Relaxed structures from a DFT study of these cases:
- RuO4 adsorbed on a full inhibitor layer of 2,2,6,6-tetramethyl-3,5-heptanedione (enol) (bound by Hthd → C11H19O2* + ½ H2; 1.3 per nm²) on bare Cu(111)
- the reaction RuO4 → RuO3* + O* at a full inhibitor layer of 2,2,6,6-tetramethyl-3,5-heptanedione (enol) (bound by Hthd → C11H19O2* + ½ H2; 1.3 per nm²) on bare Cu(111)
- RuO4 adsorbed on a full inhibitor layer of 2,2,6,6-tetramethyl-3,5-heptanedione (enol) (bound by Hthd → C11H19O2* + ½ H2; 1.3 per nm²), less one molecule per cell, on bare Cu(111)
- the reaction RuO4 → RuO3* + O* at a full inhibitor layer of 2,2,6,6-tetramethyl-3,5-heptanedione (enol) (bound by Hthd → C11H19O2* + ½ H2; 1.3 per nm²), less one molecule per cell, on bare Cu(111)

They can include metastable forms and reference structures, such as a clean host or a free molecule. Learned potentials proposed many of the starting structures, and made any amorphous part.

A slab (C22Cu108H38O8Ru), relaxed in r2SCAN+rVV10 with the first 54 atoms held:
177
Lattice="13.0813 0 0 -6.5407 11.3288 0 0 0 25" pbc="T T F"
Cu 2.907 0 6
Cu 7.267 0 6
Cu 11.628 0 6
Cu 0.727 1.259 6
Cu 5.087 1.259 6
Cu 9.448 1.259 6
Cu -1.454 2.518 6
Cu 2.907 2.518 6
Cu 7.267 2.518 6
Cu 0.727 3.776 6
Cu 5.087 3.776 6
Cu 9.448 3.776 6
Cu -1.454 5.035 6
Cu 2.907 5.035 6
Cu 7.267 5.035 6
Cu -3.634 6.294 6
Cu 0.727 6.294 6
Cu 5.087 6.294 6
Cu -1.454 7.553 6
Cu 2.907 7.553 6
Cu 7.267 7.553 6
Cu -3.634 8.811 6
Cu 0.727 8.811 6
Cu 5.087 8.811 6
Cu -5.814 10.07 6
Cu -1.453 10.07 6
Cu 2.907 10.07 6
Cu 1.454 0 8.056
Cu 5.814 0 8.056
Cu 10.174 0 8.056
Cu -0.727 1.259 8.056
Cu 3.634 1.259 8.056
Cu 7.994 1.259 8.056
Cu 1.454 2.518 8.056
Cu 5.814 2.518 8.056
Cu 10.174 2.518 8.056
Cu -0.727 3.776 8.056
Cu 3.634 3.776 8.056
Cu 7.994 3.776 8.056
Cu -2.907 5.035 8.056
Cu 1.454 5.035 8.056
Cu 5.814 5.035 8.056
Cu -0.727 6.294 8.056
Cu 3.634 6.294 8.056
Cu 7.994 6.294 8.056
Cu -2.907 7.553 8.056
Cu 1.454 7.553 8.056
Cu 5.814 7.553 8.056
Cu -5.087 8.811 8.056
Cu -0.727 8.811 8.056
Cu 3.634 8.811 8.056
Cu -2.907 10.07 8.056
Cu 1.454 10.07 8.056
Cu 5.814 10.07 8.056
Cu 2.159 1.243 10.092
Cu 6.53 1.247 10.069
Cu 10.899 1.229 10.101
Cu 0.004 2.498 10.123
Cu 4.358 2.504 10.076
Cu 8.719 2.521 10.09
Cu 2.164 3.77 10.106
Cu 6.548 3.773 10.091
Cu 10.886 3.777 10.124
Cu -0.026 5.008 10.078
Cu 4.338 5.015 10.104
Cu 8.724 5.037 10.139
Cu 2.191 6.276 10.075
Cu 6.539 6.271 10.087
Cu 8.728 7.533 10.122
Cu -0.02 7.554 10.08
Cu 4.355 7.557 10.127
Cu -2.194 8.79 10.126
Cu 2.167 8.788 10.101
Cu 6.534 8.816 10.108
Cu -4.377 10.047 10.133
Cu 0.001 10.049 10.107
Cu 4.36 10.053 10.108
Cu -2.189 11.317 10.077
Cu 2.164 11.322 10.073
Cu 6.53 11.313 10.118
Cu -2.197 6.283 10.15
Cu 0.724 6.277 11.969
Cu 7.249 0.01 12.122
Cu 5.094 1.242 12.12
Cu 9.417 1.241 12.112
Cu 2.95 2.475 12.08
Cu 7.236 2.473 12.086
Cu 11.6 2.492 12.12
Cu 5.086 3.739 12.11
Cu 5.083 6.254 12.12
Cu 7.205 7.531 12.072
Cu -1.453 10.09 12.118
Cu 2.871 10.103 12.07
Cu -3.59 11.319 12.105
Cu 11.581 0.023 12.164
Cu 0.712 1.266 12.157
Cu 0.698 3.713 12.17
Cu 9.436 3.704 12.169
Cu -1.491 4.977 12.203
Cu 2.969 4.992 12.193
Cu 7.198 5.007 12.162
Cu 9.384 6.276 12.218
Cu 2.944 7.54 12.163
Cu -1.46 7.584 12.182
Cu -3.643 8.835 12.185
Cu 5.054 8.765 12.178
Cu 0.693 8.877 12.2
Cu 7.277 10.049 12.172
O 1.511 4.913 13.517
O 1.49 7.615 13.494
O -0.87 6.279 13.567
O 8.666 4.838 13.782
O 5.544 10.011 13.782
O 1.137 0.439 13.943
O -3.687 7.579 13.9
H 2.388 2.705 14.293
H 2.96 9.575 14.283
H 9.188 2.288 14.437
H 6.801 3.109 14.411
H 4.661 7.657 14.455
Ru 0.737 6.267 14.627
H -1.964 9.518 14.665
H -3.631 10.108 14.73
H -0.024 3.187 15.039
C 0.715 0.629 15.13
H 3.355 1.48 15.135
C 8.721 4.94 15.073
C -3.629 7.341 15.146
C 5.47 10.216 15.059
C 2.616 2.273 15.273
C -2.808 9.716 15.333
C 3.066 9.72 15.365
C 9.272 2.55 15.497
C 6.884 3.323 15.482
C 4.76 7.871 15.524
H 2.836 10.763 15.593
H 10.314 2.812 15.697
H 6.185 4.132 15.714
C 9.114 6.1 15.721
C 6.225 11.19 15.701
H 5.769 7.583 15.833
H 2.325 9.075 15.843
C 4.478 9.348 15.835
H 3.059 3.071 15.873
C 8.322 3.696 15.869
C 1.351 1.754 15.953
H 6.573 2.426 16.023
C 0.302 2.878 16.038
H -2.499 10.494 16.035
H 9.017 1.662 16.08
H 4.038 7.243 16.053
C -3.208 8.462 16.101
O 0.85 6.305 16.3
H -1.156 7.752 16.303
H 0.732 3.749 16.539
H -5.252 9.139 16.454
H -0.575 2.551 16.601
H 12.567 0.024 16.747
H 9.168 6.057 16.795
C -2.007 8 16.938
C -4.393 8.782 17.027
H 2.458 0.496 17.344
C 4.558 9.548 17.349
C 1.717 1.297 17.371
C 8.382 3.904 17.383
H -2.23 7.124 17.547
H 8.381 7.913 17.609
H -1.705 8.809 17.607
H 4.282 10.564 17.642
H 9.396 4.127 17.723
H 7.717 4.705 17.709
H 5.557 9.331 17.734
H -4.104 9.57 17.726
H 3.855 8.866 17.831
H 0.854 0.948 17.939
H 2.149 2.141 17.913
H 8.062 2.985 17.878

A slab (C22Cu108H38O8Ru), relaxed in r2SCAN+rVV10 with the first 54 atoms held:
177
Lattice="13.0813 0 0 -6.5407 11.3288 0 0 0 25" pbc="T T F"
Cu 2.907 0 6
Cu 7.267 0 6
Cu 11.628 0 6
Cu 0.727 1.259 6
Cu 5.087 1.259 6
Cu 9.448 1.259 6
Cu -1.454 2.518 6
Cu 2.907 2.518 6
Cu 7.267 2.518 6
Cu 0.727 3.776 6
Cu 5.087 3.776 6
Cu 9.448 3.776 6
Cu -1.454 5.035 6
Cu 2.907 5.035 6
Cu 7.267 5.035 6
Cu -3.634 6.294 6
Cu 0.727 6.294 6
Cu 5.087 6.294 6
Cu -1.454 7.553 6
Cu 2.907 7.553 6
Cu 7.267 7.553 6
Cu -3.634 8.811 6
Cu 0.727 8.811 6
Cu 5.087 8.811 6
Cu -5.814 10.07 6
Cu -1.453 10.07 6
Cu 2.907 10.07 6
Cu 1.454 0 8.056
Cu 5.814 0 8.056
Cu 10.174 0 8.056
Cu -0.727 1.259 8.056
Cu 3.634 1.259 8.056
Cu 7.994 1.259 8.056
Cu 1.454 2.518 8.056
Cu 5.814 2.518 8.056
Cu 10.174 2.518 8.056
Cu -0.727 3.776 8.056
Cu 3.634 3.776 8.056
Cu 7.994 3.776 8.056
Cu -2.907 5.035 8.056
Cu 1.454 5.035 8.056
Cu 5.814 5.035 8.056
Cu -0.727 6.294 8.056
Cu 3.634 6.294 8.056
Cu 7.994 6.294 8.056
Cu -2.907 7.553 8.056
Cu 1.454 7.553 8.056
Cu 5.814 7.553 8.056
Cu -5.087 8.811 8.056
Cu -0.727 8.811 8.056
Cu 3.634 8.811 8.056
Cu -2.907 10.07 8.056
Cu 1.454 10.07 8.056
Cu 5.814 10.07 8.056
Cu 2.15 1.245 10.1
Cu 6.527 1.247 10.07
Cu 10.906 1.23 10.116
Cu 0.003 2.505 10.124
Cu 4.358 2.508 10.078
Cu 8.713 2.518 10.083
Cu 2.172 3.772 10.11
Cu 6.544 3.775 10.09
Cu 10.888 3.765 10.131
Cu -0.022 5.008 10.074
Cu 4.339 5.017 10.115
Cu 8.721 5.039 10.132
Cu -2.199 6.281 10.132
Cu 2.194 6.278 10.075
Cu 6.541 6.273 10.091
Cu 4.347 7.542 10.098
Cu 8.729 7.535 10.13
Cu -0.015 7.555 10.071
Cu -2.195 8.794 10.123
Cu 2.185 8.806 10.13
Cu 6.541 8.803 10.068
Cu -4.356 10.047 10.102
Cu -0.005 10.051 10.098
Cu 4.356 10.074 10.142
Cu -2.189 11.325 10.077
Cu 2.173 11.301 10.099
Cu 6.512 11.325 10.132
Cu 0.732 6.275 11.96
Cu 7.235 0.012 12.11
Cu 5.08 1.243 12.13
Cu 9.398 1.262 12.075
Cu 2.947 2.458 12.096
Cu 7.222 2.479 12.088
Cu 11.6 2.509 12.133
Cu 5.081 3.736 12.123
Cu 5.086 6.259 12.13
Cu 7.201 7.541 12.093
Cu 5.112 8.764 12.095
Cu 7.273 10.029 12.091
Cu -1.468 10.099 12.109
Cu -3.625 11.312 12.116
Cu 0.783 1.228 12.176
Cu 0.724 3.724 12.161
Cu 9.427 3.712 12.157
Cu -1.489 4.976 12.179
Cu 2.969 4.985 12.222
Cu 7.193 5.004 12.157
Cu 9.377 6.272 12.207
Cu 2.975 7.535 12.164
Cu -1.466 7.589 12.15
Cu -3.655 8.852 12.196
Cu 0.684 8.883 12.17
Cu 2.885 10.081 12.191
Cu 5.097 11.297 12.258
O 1.47 7.617 13.448
O 1.499 4.928 13.544
O -0.888 6.278 13.524
O -0.514 1.174 13.849
O 8.711 4.878 13.794
O -3.617 7.582 13.851
O 3.964 10.579 13.927
H 8.507 2.31 14.325
H 1.707 2.436 14.319
H -2.082 9.61 14.337
Ru 0.69 6.31 14.614
H 3.728 8.013 14.583
H 6.469 3.708 14.672
H 1.695 9.742 14.699
H -0.484 3.65 14.87
H -4.534 9.854 14.914
C -0.521 0.996 15.125
C 8.805 4.992 15.075
C -3.497 7.37 15.104
C 4.221 10.578 15.179
H 2.265 1.094 15.329
C 1.75 2.057 15.343
C 8.847 2.498 15.35
H 9.939 2.492 15.348
H -1.017 8.591 15.326
C -1.879 9.263 15.356
C 3.874 8.193 15.65
C 6.748 3.81 15.725
C 9.29 6.136 15.704
C 11.746 0.061 15.762
C 1.92 9.799 15.764
H 2.347 2.768 15.919
C -0.349 3.311 15.903
C 8.278 3.812 15.894
H 4.935 8.053 15.877
C -4.303 9.538 15.937
H 8.5 1.666 15.966
C 0.351 1.942 15.953
C -3.105 8.573 15.964
C 3.416 9.608 16.046
H -1.613 10.139 15.953
H 6.305 4.733 16.108
H 1.579 10.768 16.138
H 3.294 7.451 16.203
H 6.319 2.965 16.27
O 0.694 6.444 16.288
H 1.354 9.015 16.271
H -1.33 3.266 16.382
H 0.252 4.049 16.436
H -5.197 9.076 16.363
H -4.06 10.426 16.524
H 9.396 6.089 16.773
H 5.311 11.315 16.828
C 0.486 1.524 17.419
C 8.613 3.914 17.384
C -2.779 8.203 17.411
H 0.904 0.521 17.52
H -1.965 7.476 17.462
C 3.646 9.786 17.547
H 9.691 3.963 17.555
H 8.147 4.784 17.85
H 4.678 9.575 17.835
H -0.471 1.557 17.944
H 1.157 2.223 17.922
H 8.233 3.026 17.893
H -3.647 7.804 17.941
H -2.458 9.102 17.941
H 3.388 10.794 17.881
H 3.005 9.083 18.082

A slab (C22Cu108H38O4), relaxed in r2SCAN+rVV10 with the first 54 atoms held:
172
Lattice="13.0813 0 0 -6.5407 11.3288 0 0 0 25" pbc="T T F"
Cu 2.907 0 6
Cu 7.267 0 6
Cu 11.628 0 6
Cu 0.727 1.259 6
Cu 5.087 1.259 6
Cu 9.448 1.259 6
Cu -1.454 2.518 6
Cu 2.907 2.518 6
Cu 7.267 2.518 6
Cu 0.727 3.776 6
Cu 5.087 3.776 6
Cu 9.448 3.776 6
Cu -1.454 5.035 6
Cu 2.907 5.035 6
Cu 7.267 5.035 6
Cu -3.634 6.294 6
Cu 0.727 6.294 6
Cu 5.087 6.294 6
Cu -1.454 7.553 6
Cu 2.907 7.553 6
Cu 7.267 7.553 6
Cu -3.634 8.811 6
Cu 0.727 8.811 6
Cu 5.087 8.811 6
Cu -5.814 10.07 6
Cu -1.453 10.07 6
Cu 2.907 10.07 6
Cu 1.454 0 8.056
Cu 5.814 0 8.056
Cu 10.174 0 8.056
Cu -0.727 1.259 8.056
Cu 3.634 1.259 8.056
Cu 7.994 1.259 8.056
Cu 1.454 2.518 8.056
Cu 5.814 2.518 8.056
Cu 10.174 2.518 8.056
Cu -0.727 3.776 8.056
Cu 3.634 3.776 8.056
Cu 7.994 3.776 8.056
Cu -2.907 5.035 8.056
Cu 1.454 5.035 8.056
Cu 5.814 5.035 8.056
Cu -0.727 6.294 8.056
Cu 3.634 6.294 8.056
Cu 7.994 6.294 8.056
Cu -2.907 7.553 8.056
Cu 1.454 7.553 8.056
Cu 5.814 7.553 8.056
Cu -5.087 8.811 8.056
Cu -0.727 8.811 8.056
Cu 3.634 8.811 8.056
Cu -2.907 10.07 8.056
Cu 1.454 10.07 8.056
Cu 5.814 10.07 8.056
Cu 2.162 1.244 10.099
Cu 6.53 1.239 10.079
Cu 10.905 1.238 10.126
Cu -0.009 2.503 10.108
Cu 4.36 2.5 10.085
Cu 8.712 2.521 10.093
Cu 2.18 3.761 10.085
Cu 6.538 3.774 10.103
Cu 10.89 3.75 10.126
Cu -0.007 5.025 10.077
Cu 4.349 5.02 10.087
Cu 8.715 5.04 10.139
Cu -2.211 6.281 10.116
Cu 2.173 6.276 10.088
Cu 6.537 6.269 10.103
Cu -0.001 7.534 10.077
Cu 4.348 7.537 10.08
Cu 8.721 7.535 10.132
Cu -2.197 8.796 10.11
Cu 2.187 8.808 10.115
Cu 6.534 8.802 10.075
Cu -4.356 10.043 10.106
Cu -0.008 10.048 10.083
Cu 4.353 10.075 10.135
Cu -2.185 11.317 10.087
Cu 2.177 11.305 10.101
Cu 6.516 11.327 10.128
Cu 5.068 1.239 12.137
Cu 9.388 1.258 12.082
Cu 2.915 2.506 12.12
Cu 7.218 2.471 12.096
Cu 5.056 3.749 12.127
Cu 0.749 3.792 12.093
Cu -1.425 5.028 12.111
Cu 2.901 5.014 12.136
Cu 0.734 6.279 12.138
Cu 5.051 6.26 12.133
Cu -1.406 7.533 12.101
Cu 2.895 7.507 12.122
Cu 7.203 7.537 12.095
Cu 5.087 8.747 12.097
Cu 0.707 8.783 12.123
Cu 7.265 10.037 12.099
Cu -1.452 10.063 12.118
Cu -3.628 11.322 12.124
Cu 0.687 11.305 12.115
Cu 0.776 1.244 12.16
Cu 11.612 2.542 12.172
Cu 9.445 3.733 12.161
Cu 7.199 5.014 12.173
Cu -3.62 6.27 12.226
Cu -3.636 8.842 12.192
Cu 2.854 10.01 12.193
Cu 5.098 11.283 12.219
O -0.728 1.439 13.827
O 8.544 4.89 13.846
O -3.736 7.591 13.877
O 3.839 10.8 13.877
H 8.229 2.389 14.389
H 1.532 2.589 14.393
H -0.584 3.983 14.539
H 1.637 9.615 14.505
H -2.368 9.665 14.499
H 6.144 3.786 14.633
H 3.756 8.211 14.591
H -4.887 9.942 14.624
C 12.261 1.352 15.107
C 8.474 5.062 15.116
C -3.878 7.46 15.138
C 4.028 10.836 15.139
C 8.477 2.575 15.439
C 1.446 2.355 15.458
H 9.565 2.544 15.536
H 1.908 1.379 15.622
C -0.61 3.767 15.612
C -2.363 9.4 15.56
C 1.765 9.847 15.566
C 11.461 0.405 15.75
C 6.376 3.911 15.696
C 3.83 8.436 15.66
H -1.505 8.746 15.737
C -4.862 9.653 15.681
C 8.83 6.255 15.751
H 1.31 10.823 15.751
C -0.017 2.38 15.915
H -1.648 3.845 15.95
C 7.897 3.901 15.933
H 4.882 8.373 15.948
H 7.268 9.173 15.925
H 8.06 1.754 16.026
H 2.018 3.108 16.006
H 5.927 4.848 16.035
C -3.674 8.724 15.979
C 3.242 9.822 15.977
H -0.025 4.538 16.121
H 1.216 9.095 16.138
H -2.222 10.322 16.13
H 5.914 3.083 16.239
H 3.274 7.667 16.202
H -4.777 10.564 16.279
H 11.502 0.385 16.824
H 8.76 6.266 16.823
C -0.069 2.139 17.424
C 8.17 4.023 17.435
C -3.626 8.453 17.483
C 3.339 10.075 17.482
H 9.239 4.102 17.644
H 0.332 1.159 17.693
H -2.828 7.753 17.741
H 2.964 11.067 17.748
H -1.086 2.218 17.815
H 4.363 9.98 17.849
H 0.538 2.896 17.925
H 7.793 3.129 17.936
H 7.664 4.882 17.879
H -4.571 8.06 17.862
H 2.732 9.335 18.006
H -3.43 9.392 18.005

A slab (C22Cu108H38O8Ru), relaxed in r2SCAN+rVV10 with the first 54 atoms held:
177
Lattice="13.0813 0 0 -6.5407 11.3288 0 0 0 25" pbc="T T F"
Cu 2.907 0 6
Cu 7.267 0 6
Cu 11.628 0 6
Cu 0.727 1.259 6
Cu 5.087 1.259 6
Cu 9.448 1.259 6
Cu -1.454 2.518 6
Cu 2.907 2.518 6
Cu 7.267 2.518 6
Cu 0.727 3.776 6
Cu 5.087 3.776 6
Cu 9.448 3.776 6
Cu -1.454 5.035 6
Cu 2.907 5.035 6
Cu 7.267 5.035 6
Cu -3.634 6.294 6
Cu 0.727 6.294 6
Cu 5.087 6.294 6
Cu -1.454 7.553 6
Cu 2.907 7.553 6
Cu 7.267 7.553 6
Cu -3.634 8.811 6
Cu 0.727 8.811 6
Cu 5.087 8.811 6
Cu -5.814 10.07 6
Cu -1.453 10.07 6
Cu 2.907 10.07 6
Cu 1.454 0 8.056
Cu 5.814 0 8.056
Cu 10.174 0 8.056
Cu -0.727 1.259 8.056
Cu 3.634 1.259 8.056
Cu 7.994 1.259 8.056
Cu 1.454 2.518 8.056
Cu 5.814 2.518 8.056
Cu 10.174 2.518 8.056
Cu -0.727 3.776 8.056
Cu 3.634 3.776 8.056
Cu 7.994 3.776 8.056
Cu -2.907 5.035 8.056
Cu 1.454 5.035 8.056
Cu 5.814 5.035 8.056
Cu -0.727 6.294 8.056
Cu 3.634 6.294 8.056
Cu 7.994 6.294 8.056
Cu -2.907 7.553 8.056
Cu 1.454 7.553 8.056
Cu 5.814 7.553 8.056
Cu -5.087 8.811 8.056
Cu -0.727 8.811 8.056
Cu 3.634 8.811 8.056
Cu -2.907 10.07 8.056
Cu 1.454 10.07 8.056
Cu 5.814 10.07 8.056
Cu 2.17 1.24 10.127
Cu 6.549 1.24 10.127
Cu 10.9 1.238 10.088
Cu -0.016 2.495 10.101
Cu 4.354 2.506 10.069
Cu 8.712 2.512 10.133
Cu 2.17 3.763 10.072
Cu 6.534 3.768 10.093
Cu 10.875 3.768 10.122
Cu -0.031 5.021 10.091
Cu 4.345 5.018 10.071
Cu 8.712 5.007 10.129
Cu -2.197 6.273 10.09
Cu 2.174 6.278 10.074
Cu 6.535 6.275 10.104
Cu 8.711 7.531 10.104
Cu 0.012 7.555 10.105
Cu 4.358 7.551 10.087
Cu -2.181 8.802 10.071
Cu 2.174 8.815 10.12
Cu 6.54 8.82 10.122
Cu 4.336 10.046 10.128
Cu -4.374 10.063 10.124
Cu 0.005 10.06 10.094
Cu -6.52 11.302 10.108
Cu -2.205 11.312 10.103
Cu 2.179 11.322 10.128
Cu 9.42 1.234 12.133
Cu 5.049 1.256 12.101
Cu 2.899 2.524 12.112
Cu 7.183 2.486 12.148
Cu -1.415 2.583 12.121
Cu 0.757 3.796 12.105
Cu 5.019 3.759 12.093
Cu 2.891 5.016 12.129
Cu 5.053 6.227 12.094
Cu 0.745 6.272 12.101
Cu 9.429 6.32 12.149
Cu 2.899 7.492 12.094
Cu 7.275 7.488 12.121
Cu -1.437 7.559 12.077
Cu 5.045 8.705 12.144
Cu -3.586 8.756 12.089
Cu -1.474 10.053 12.096
Cu 5.13 11.208 12.071
Cu 2.947 0.008 12.214
Cu 7.201 0.025 12.214
Cu 0.751 1.299 12.164
Cu 9.423 3.768 12.206
Cu 7.207 5.047 12.156
Cu -1.389 5.066 12.159
Cu 0.704 8.729 12.213
Cu -5.759 9.985 12.217
Cu 2.974 10.08 12.3
O 1.394 10.038 13.341
O 12.614 0.774 13.594
O 10.239 2.336 13.586
O -2.846 5.215 13.739
O 7.748 3.833 13.778
O 6.238 8.86 13.799
O -4.57 10.528 13.882
H 4.007 7.595 14.245
Ru 10.906 0.747 14.342
H -1.081 7.017 14.291
H 5.48 2.661 14.385
H 2.572 1.79 14.493
H -0.363 4.601 14.563
H 7.513 1.243 14.709
H -2.233 11.32 14.717
H 6.08 6.35 14.89
C 7.946 3.872 15.048
C 10.104 5.145 15.02
C 6.262 9.01 15.075
C -4.868 10.584 15.125
H 3.421 8.974 15.201
H 5.247 4.161 15.288
C -1.405 7.049 15.339
C 3.936 8.014 15.257
C 5.581 3.126 15.372
H -2.245 7.745 15.41
C 2.226 1.622 15.519
H 1.153 1.824 15.546
C 8.999 4.571 15.646
C -0.632 4.67 15.623
C 7.176 9.85 15.713
O 3.861 11.273 15.712
C 7.506 1.565 15.755
C -1.793 5.654 15.843
H 3.324 7.322 15.842
C -2.537 11.162 15.755
C 7.013 3.016 15.9
C 5.985 6.744 15.908
H -0.569 7.445 15.92
C 5.32 8.132 15.9
C 2.528 0.187 15.982
H 4.905 2.602 16.046
H -0.895 3.668 15.97
H -2.341 10.118 16.012
H 8.512 1.449 16.158
H 2.733 2.341 16.167
H 0.251 5.013 16.168
H 6.842 0.891 16.301
H 4.633 0.458 16.39
H 6.982 6.781 16.355
H 5.367 6.057 16.489
H 9.015 4.566 16.721
H 7.067 9.946 16.777
C -2.091 5.743 17.34
C 5.15 8.615 17.343
C 7.033 3.389 17.385
H 4.771 9.638 17.373
C 2.226 0.089 17.479
H 6.785 4.44 17.547
H -2.946 6.393 17.543
H 1.2 0.384 17.709
H 8.001 3.183 17.846
H -2.285 4.763 17.779
H -1.222 6.164 17.849
H 4.426 7.969 17.844
H 6.292 2.782 17.91
H 6.081 8.558 17.909
H -4.144 10.41 17.864
H 2.892 0.768 18.016

A slab (C22Cu108H38O8Ru, net moment 0.8 μB), relaxed in r2SCAN+rVV10 with the first 54 atoms held:
177
Lattice="13.0813 0 0 -6.5407 11.3288 0 0 0 25" pbc="T T F"
Cu 2.907 0 6
Cu 7.267 0 6
Cu 11.628 0 6
Cu 0.727 1.259 6
Cu 5.087 1.259 6
Cu 9.448 1.259 6
Cu -1.454 2.518 6
Cu 2.907 2.518 6
Cu 7.267 2.518 6
Cu 0.727 3.776 6
Cu 5.087 3.776 6
Cu 9.448 3.776 6
Cu -1.454 5.035 6
Cu 2.907 5.035 6
Cu 7.267 5.035 6
Cu -3.634 6.294 6
Cu 0.727 6.294 6
Cu 5.087 6.294 6
Cu -1.454 7.553 6
Cu 2.907 7.553 6
Cu 7.267 7.553 6
Cu -3.634 8.811 6
Cu 0.727 8.811 6
Cu 5.087 8.811 6
Cu -5.814 10.07 6
Cu -1.453 10.07 6
Cu 2.907 10.07 6
Cu 1.454 0 8.056
Cu 5.814 0 8.056
Cu 10.174 0 8.056
Cu -0.727 1.259 8.056
Cu 3.634 1.259 8.056
Cu 7.994 1.259 8.056
Cu 1.454 2.518 8.056
Cu 5.814 2.518 8.056
Cu 10.174 2.518 8.056
Cu -0.727 3.776 8.056
Cu 3.634 3.776 8.056
Cu 7.994 3.776 8.056
Cu -2.907 5.035 8.056
Cu 1.454 5.035 8.056
Cu 5.814 5.035 8.056
Cu -0.727 6.294 8.056
Cu 3.634 6.294 8.056
Cu 7.994 6.294 8.056
Cu -2.907 7.553 8.056
Cu 1.454 7.553 8.056
Cu 5.814 7.553 8.056
Cu -5.087 8.811 8.056
Cu -0.727 8.811 8.056
Cu 3.634 8.811 8.056
Cu -2.907 10.07 8.056
Cu 1.454 10.07 8.056
Cu 5.814 10.07 8.056
Cu 2.17 1.239 10.127
Cu 6.55 1.24 10.127
Cu 10.899 1.238 10.088
Cu -0.016 2.496 10.102
Cu 4.353 2.506 10.069
Cu 8.715 2.511 10.138
Cu 2.17 3.763 10.072
Cu 6.535 3.766 10.093
Cu 10.874 3.77 10.122
Cu -0.032 5.021 10.091
Cu 4.345 5.018 10.071
Cu 8.712 5.007 10.128
Cu -2.198 6.273 10.089
Cu 2.173 6.277 10.073
Cu 6.536 6.278 10.106
Cu 4.357 7.55 10.087
Cu 8.708 7.533 10.109
Cu 0.011 7.555 10.105
Cu -2.184 8.802 10.073
Cu 2.173 8.815 10.119
Cu 6.54 8.819 10.122
Cu 4.337 10.045 10.124
Cu -4.374 10.063 10.121
Cu 0.006 10.06 10.093
Cu -6.523 11.302 10.107
Cu -2.204 11.313 10.1
Cu 2.18 11.323 10.128
Cu 9.428 1.229 12.145
Cu 5.05 1.258 12.096
Cu 2.899 2.524 12.113
Cu -1.415 2.582 12.119
Cu 0.756 3.796 12.102
Cu 5.019 3.759 12.093
Cu 2.891 5.014 12.129
Cu 5.051 6.224 12.093
Cu 0.743 6.272 12.1
Cu 9.427 6.321 12.148
Cu 2.898 7.49 12.093
Cu 7.271 7.492 12.133
Cu -1.44 7.56 12.077
Cu 5.043 8.704 12.142
Cu -3.589 8.76 12.097
Cu -1.469 10.055 12.087
Cu 5.126 11.205 12.07
Cu 2.95 0.01 12.209
Cu 7.206 0.027 12.213
Cu 0.755 1.301 12.166
Cu 7.185 2.486 12.151
Cu 9.424 3.769 12.209
Cu 7.207 5.046 12.152
Cu -1.39 5.068 12.158
Cu 0.702 8.728 12.212
Cu -5.765 9.999 12.21
Cu 2.974 10.074 12.294
O 1.397 10.039 13.336
O 12.694 0.656 13.607
O 10.27 2.345 13.588
O -2.846 5.219 13.737
O 7.761 3.812 13.773
O 6.274 8.796 13.78
O -4.497 10.419 13.86
H 4.007 7.582 14.233
Ru 10.979 0.772 14.342
H -1.159 7.098 14.307
H 5.515 2.589 14.38
H 2.572 1.7 14.518
H -0.341 4.708 14.542
H 7.565 1.207 14.719
H -2.173 11.273 14.653
H 6.05 6.28 14.864
C 7.96 3.847 15.043
C 10.104 5.144 15.018
C 6.318 8.926 15.059
C -4.782 10.46 15.109
C 3.956 8.015 15.241
H 3.483 8.996 15.178
H 5.256 4.094 15.266
C 5.606 3.065 15.362
C -1.483 7.1 15.355
H -2.356 7.755 15.435
C 2.266 1.499 15.551
H 1.189 1.674 15.618
C 9.007 4.556 15.642
C -0.608 4.751 15.604
C 7.266 9.724 15.699
C -2.446 11.085 15.696
O 3.94 11.26 15.707
C 7.556 1.539 15.762
C -1.807 5.683 15.842
H 3.317 7.355 15.833
C 7.038 2.982 15.896
H -0.828 3.733 15.938
C 5.96 6.67 15.884
H -0.667 7.528 15.942
C 5.344 8.08 15.881
H -2.209 10.043 15.926
C 2.617 0.06 15.967
H 4.936 2.538 16.039
H 8.566 1.443 16.162
H 2.778 2.212 16.2
H 0.263 5.121 16.151
H 4.721 0.387 16.326
H 6.907 0.859 16.317
H 6.954 6.669 16.339
H 5.313 5.999 16.455
H 9.024 4.547 16.717
H 7.169 9.809 16.765
C -2.099 5.74 17.342
C 5.193 8.566 17.325
C 7.045 3.365 17.379
H 4.853 9.602 17.355
H 6.78 4.413 17.534
C -4.184 11.245 17.468
H -2.973 6.359 17.56
H 1.336 0.195 17.734
H 8.013 3.176 17.845
H -2.258 4.747 17.767
H 4.445 7.948 17.826
H -3.993 10.227 17.817
H 6.311 2.75 17.904
H -1.241 6.182 17.852
H 6.122 8.473 17.891
H 3.031 0.584 18.008
